Relaxed structures: Ru(0001) on HfSiO4(101) (zircon structure)

The metal film is strained to fit the substrate, and the learned potential PET-MAD placed it. DFT then relaxed the substrate's upper half and the film's two nearest planes, with the rest of the film rigid.

The substrate's slab alone (12 Hf, 48 O and 12 Si atoms), relaxed in r2SCAN+rVV10:
72
Lattice="5.5184 0 0 0.684 15.8336 0 0 0 27.0338" pbc="T T F"
O 4.933 0.012 5.5
O 1.772 3.197 5.501
O 3.321 5.29 5.5
O 5.679 8.475 5.501
O 1.71 10.568 5.5
O 4.067 13.753 5.501
Hf 0.787 1.461 5.626
Hf 4.694 6.739 5.626
Hf 3.083 12.017 5.626
O 4.683 2.662 5.895
O 3.071 7.94 5.895
O 1.46 13.218 5.895
Si 2.073 4.594 6.246
Si 0.461 9.872 6.246
Si 4.369 15.15 6.246
O 2.343 0.309 6.289
O 0.731 5.587 6.289
O 4.638 10.865 6.289
Si 4.738 2.62 7.476
Si 3.127 7.898 7.476
Si 1.516 13.176 7.476
O 0.556 1.631 7.64
O 4.463 6.909 7.64
O 2.851 12.187 7.64
O 2.191 4.507 7.919
O 0.579 9.785 7.919
O 4.486 15.063 7.919
O 3.47 2.039 8.279
O 4.924 4.003 8.279
O 1.858 7.317 8.279
O 3.313 9.281 8.279
O 5.765 12.595 8.279
O 1.701 14.559 8.279
Hf 2.064 0.515 8.593
Hf 0.452 5.793 8.593
Hf 4.359 11.071 8.593
Hf 3.125 3.814 9.654
Hf 1.514 9.092 9.654
Hf 5.421 14.37 9.654
O 0.3 0.299 9.977
O 1.755 2.265 9.977
O 4.207 5.577 9.977
O 5.662 7.543 9.977
O 2.595 10.855 9.977
O 4.05 12.821 9.977
O 1.421 5.075 10.364
O 5.328 10.353 10.364
O 3.717 15.631 10.364
O 4.656 2.681 10.62
O 3.045 7.959 10.62
O 1.433 13.237 10.62
Si 0.475 1.691 10.771
Si 4.382 6.969 10.771
Si 2.771 12.246 10.771
O 2.875 3.998 11.986
Si 1.54 4.987 12.047
O 1.264 9.276 11.986
Si 5.446 10.265 12.047
O 5.171 14.554 11.986
Si 3.835 15.543 12.047
O 0.538 1.644 12.353
O 4.445 6.921 12.353
O 2.834 12.199 12.353
Hf 4.435 2.844 12.629
Hf 2.824 8.122 12.629
Hf 1.212 13.4 12.629
O 3.449 1.109 12.782
O 0.287 4.293 12.782
O 1.838 6.387 12.782
O 4.194 9.571 12.782
O 5.745 11.665 12.782
O 2.583 14.849 12.782

The strained film alone (56 Ru atoms), relaxed in r2SCAN+rVV10:
56
Lattice="5.5184 0 0 0.684 15.8336 0 0 0 27.0338" pbc="T T F"
Ru 0.578 1.288 15.148
Ru 3.337 1.288 15.148
Ru 1.858 3.55 15.148
Ru 4.617 3.55 15.148
Ru 0.379 5.812 15.148
Ru 3.138 5.812 15.148
Ru 1.659 8.074 15.148
Ru 4.419 8.074 15.148
Ru 2.94 10.336 15.148
Ru 5.699 10.336 15.148
Ru 1.46 12.598 15.148
Ru 4.22 12.598 15.148
Ru 2.741 14.86 15.148
Ru 5.5 14.86 15.148
Ru 1.952 2.015 17.207
Ru 4.711 2.015 17.207
Ru 0.473 4.277 17.207
Ru 3.232 4.277 17.207
Ru 1.753 6.539 17.207
Ru 4.512 6.539 17.207
Ru 3.033 8.801 17.207
Ru 5.792 8.801 17.207
Ru 1.554 11.063 17.207
Ru 4.313 11.063 17.207
Ru 2.834 13.325 17.207
Ru 5.594 13.325 17.207
Ru 1.356 15.587 17.207
Ru 4.115 15.587 17.207
Ru 0.583 1.286 19.34
Ru 3.342 1.286 19.34
Ru 1.863 3.548 19.34
Ru 4.622 3.548 19.34
Ru 0.384 5.81 19.34
Ru 3.143 5.81 19.34
Ru 1.664 8.072 19.34
Ru 4.423 8.072 19.34
Ru 2.944 10.334 19.34
Ru 5.704 10.334 19.34
Ru 1.465 12.595 19.34
Ru 4.224 12.595 19.34
Ru 2.745 14.857 19.34
Ru 5.505 14.857 19.34
Ru 1.929 2.04 21.468
Ru 4.688 2.04 21.468
Ru 0.45 4.302 21.468
Ru 3.209 4.302 21.468
Ru 1.73 6.564 21.468
Ru 4.49 6.564 21.468
Ru 3.011 8.825 21.468
Ru 5.77 8.825 21.468
Ru 1.532 11.088 21.468
Ru 4.291 11.088 21.468
Ru 2.812 13.349 21.468
Ru 5.571 13.349 21.468
Ru 1.333 15.611 21.468
Ru 4.092 15.611 21.468
